Relaxed structures: P63/mmc MnAs(10-10) on F-43m ZnSe(100)

3 cells of MnAs(10-10) on 4 of ZnSe(100), with [0001] along [001]; the film is strained by +0.7% and −0.7% in the plane and +0.0% along its normal. The learned potential PET-MAD placed the film on the substrate, for up to three pairs of terminations. DFT then relaxed up to 6 Å on each side of the interface, with the rest of the substrate held and the rest of the film rigid, and the same atoms of each slab alone.

The interface (24 As, 24 Mn, 28 Se and 28 Zn atoms), relaxed in r2SCAN+rVV10:
104
Lattice="3.9914 3.9914 0 -7.9828 7.9828 0 0 0 46.08" pbc="T T F"
Se -0.01 1.993 6.839
Se -4.001 5.985 6.839
Zn -0.003 0.492 8.565
Zn 0 3.499 8.562
Zn -3.995 4.484 8.565
Zn -3.992 7.491 8.562
Se -1.997 3.993 9.883
Se 1.991 3.994 9.886
Se -5.989 7.984 9.883
Se -2.001 7.985 9.886
Zn -1.974 5.989 11.312
Zn 1.976 5.99 11.314
Zn -5.965 9.981 11.312
Zn -2.016 9.982 11.314
Se 0 1.996 12.719
Se -3.991 5.987 12.719
Se 0 5.987 12.719
Se -3.991 9.979 12.719
Zn 0 0 14.13
Zn -3.991 3.991 14.13
Zn 0 3.991 14.13
Zn -3.991 7.983 14.13
Se -1.996 3.991 15.541
Se 1.996 3.991 15.541
Se -5.987 7.983 15.541
Se -1.996 7.983 15.541
Zn -1.996 1.996 16.953
Zn 1.996 1.996 16.953
Zn -5.987 5.987 16.953
Zn -1.996 5.987 16.953
Se 0 1.996 18.364
Se -3.991 5.987 18.364
Se 0 5.987 18.364
Se -3.991 9.979 18.364
Zn 0 0 19.775
Zn -3.991 3.991 19.775
Zn 0 3.991 19.775
Zn -3.991 7.983 19.775
Se -2.001 8.007 21.149
Se -1.974 3.901 21.158
Se -6.004 8.054 21.169
Se 2.004 3.971 21.251
Zn -1.982 5.935 22.429
Zn -2.132 10.047 22.528
Zn -1.939 1.968 22.68
Zn -5.893 9.955 22.727
Se -4.008 5.996 23.755
Se -0.065 6.093 23.919
Se -3.928 10.071 24.124
Se 0.051 2.027 24.192
Zn -3.636 7.935 25.174
Zn -0.473 8.124 25.246
Zn -0.092 4.143 25.352
Se -2.342 4.323 26.439
Se -5.711 7.443 26.447
Zn 0.355 1.063 26.459
As -2.01 7.856 27.258
As 0.801 5 27.507
As -4.817 10.656 27.482
Mn 0.397 7.42 28.413
Mn -4.38 8.218 28.42
Mn -1.649 5.527 28.454
Mn -2.368 10.149 28.454
Mn 0.981 2.772 28.625
Mn 2.981 4.823 28.677
As -4.007 5.818 29.51
As -1.304 3.185 29.609
As -6.673 8.457 29.636
As -0.663 6.492 30.612
As -3.343 9.145 30.612
As 1.984 3.81 30.753
Mn 1.655 6.158 31.744
Mn -3.001 6.815 31.692
Mn -1.005 8.817 31.692
Mn -0.344 4.166 31.758
Mn -5.655 9.463 31.761
Mn -3.663 11.464 31.773
As -0.006 1.827 32.812
As -2.667 4.488 32.812
As -5.328 7.149 32.812
As 0.659 5.153 33.891
As -2.002 7.814 33.891
As -4.663 10.475 33.891
Mn 0.992 2.825 34.969
Mn 2.988 4.821 34.969
Mn -1.669 5.486 34.969
Mn 0.327 7.482 34.969
Mn -4.33 8.147 34.969
Mn -2.334 10.143 34.969
As -1.337 3.158 36.048
As -3.998 5.819 36.048
As -6.658 8.48 36.048
As 1.99 3.823 37.126
As -0.671 6.484 37.126
As -3.332 9.145 37.126
Mn -0.339 4.156 38.205
Mn 1.657 6.151 38.205
Mn -3 6.816 38.205
Mn -1.004 8.812 38.205
Mn -5.661 9.477 38.205
Mn -3.665 11.473 38.205
As -0.006 1.827 39.283
As -2.667 4.488 39.283
As -5.328 7.149 39.283

The strained slab of P63/mmc MnAs(10-10) alone (24 As and 24 Mn atoms), relaxed in r2SCAN+rVV10:
48
Lattice="3.9914 3.9914 0 -7.9828 7.9828 0 0 0 25.6" pbc="T T F"
As 0.679 5.168 6.901
As -1.982 7.829 6.901
As -4.643 10.49 6.901
Mn 1.052 2.88 7.995
Mn 2.967 4.795 7.996
Mn -1.609 5.541 7.995
Mn 0.306 7.456 7.995
Mn -4.27 8.202 7.995
Mn -2.355 10.117 7.996
As -1.317 3.173 8.941
As -3.978 5.834 8.941
As -6.639 8.495 8.941
As 2.009 3.838 10.176
As -0.652 6.499 10.176
As -3.313 9.16 10.176
Mn -0.325 4.164 11.177
Mn 1.683 6.172 11.176
Mn -2.986 6.825 11.177
Mn -0.978 8.833 11.176
Mn -5.647 9.486 11.177
Mn -3.639 11.494 11.176
As 0.014 1.842 12.261
As -2.647 4.503 12.261
As -5.308 7.164 12.261
As 0.679 5.168 13.339
As -1.982 7.829 13.339
As -4.643 10.49 13.339
Mn 1.011 2.84 14.418
Mn 3.007 4.836 14.418
Mn -1.65 5.501 14.418
Mn 0.346 7.497 14.418
Mn -4.311 8.162 14.418
Mn -2.315 10.158 14.418
As -1.317 3.172 15.496
As -3.978 5.833 15.496
As -6.639 8.494 15.496
As 2.009 3.838 16.575
As -0.652 6.499 16.575
As -3.313 9.16 16.575
Mn -0.319 4.17 17.653
Mn 1.677 6.166 17.653
Mn -2.98 6.831 17.653
Mn -0.984 8.827 17.653
Mn -5.641 9.492 17.653
Mn -3.645 11.488 17.653
As 0.014 1.842 18.732
As -2.647 4.503 18.732
As -5.308 7.164 18.732

The interface (24 As, 24 Mn, 28 Se and 28 Zn atoms), relaxed in r2SCAN+rVV10:
104
Lattice="3.9914 3.9914 0 -7.9828 7.9828 0 0 0 44.8" pbc="T T F"
Zn 1.99 2.002 6.731
Zn -2.001 5.994 6.731
Se -0.246 1.996 6.855
Se -4.238 5.988 6.855
Se 0.238 5.988 6.85
Se -3.754 9.979 6.85
Zn -0.005 3.993 8.318
Zn 3.988 3.991 8.317
Zn -3.996 7.985 8.318
Zn -0.004 7.982 8.317
Se -2 4.002 9.746
Se 1.991 3.98 9.746
Se -5.991 7.994 9.746
Se -2.001 7.972 9.746
Zn -1.996 1.996 11.158
Zn 1.996 1.996 11.158
Zn -5.987 5.987 11.158
Zn -1.996 5.987 11.158
Se 0 1.996 12.569
Se -3.991 5.987 12.569
Se 0 5.987 12.569
Se -3.991 9.979 12.569
Zn 0 0 13.98
Zn -3.991 3.991 13.98
Zn 0 3.991 13.98
Zn -3.991 7.983 13.98
Se -1.996 3.991 15.391
Se 1.996 3.991 15.391
Se -5.987 7.983 15.391
Se -1.996 7.983 15.391
Zn -1.996 1.996 16.802
Zn 1.996 1.996 16.802
Zn -5.987 5.987 16.802
Zn -1.996 5.987 16.802
Se 0 1.996 18.214
Se -3.991 5.987 18.214
Se 0 5.987 18.214
Se -3.991 9.979 18.214
Zn -3.969 3.98 19.615
Zn 0.047 3.994 19.631
Zn -7.971 7.976 19.64
Zn -4.05 7.994 19.609
Se -2.03 8.043 20.938
Se -1.958 3.9 20.989
Se 2.032 3.966 21.094
Se -6.001 8.046 21.108
Zn -2.033 5.992 22.226
Zn -5.858 6.001 22.416
Zn 2.019 5.945 22.539
Zn 1.86 2.049 22.593
Se -0.106 6.123 23.645
Se -3.904 5.666 23.745
Se -3.931 9.781 23.839
Se -0.01 1.982 24.154
Zn -0.585 4.21 25.026
Zn -3.657 7.598 25.023
As -3.638 10.555 26.15
As -1.168 7.835 26.207
As 1.508 5.203 26.273
Mn -0.031 1.064 26.87
Mn -2.655 3.607 27.085
Mn -5.227 6.268 27.058
Mn 2.055 2.992 27.332
Mn -0.705 5.61 27.356
Mn -3.297 8.302 27.43
As -0.332 3.272 28.231
As -3.009 5.925 28.239
As -5.698 8.589 28.172
As 3.074 4.038 29.348
As 0.378 6.654 29.388
As -2.251 9.337 29.402
Mn -1.289 2.327 30.429
Mn 0.712 4.31 30.413
Mn -3.944 4.978 30.441
Mn -1.961 6.975 30.417
Mn -6.61 7.658 30.413
Mn -4.625 9.644 30.364
As 1.044 1.995 31.495
As -1.616 4.656 31.495
As -4.277 7.317 31.495
As 1.71 5.322 32.573
As -0.951 7.983 32.573
As -3.612 10.643 32.573
Mn 0.047 0.998 33.651
Mn 2.042 2.993 33.651
Mn -2.614 3.659 33.651
Mn -0.619 5.654 33.651
Mn -5.275 6.319 33.651
Mn -3.28 8.315 33.651
As -0.286 3.326 34.73
As -2.947 5.987 34.73
As -5.608 8.648 34.73
As 3.04 3.991 35.808
As 0.379 6.652 35.808
As -2.282 9.313 35.808
Mn -1.284 2.328 36.887
Mn 0.712 4.324 36.887
Mn -3.945 4.989 36.887
Mn -1.949 6.985 36.887
Mn -6.606 7.65 36.887
Mn -4.61 9.646 36.887
As 1.044 1.995 37.965
As -1.616 4.656 37.965
As -4.277 7.317 37.965
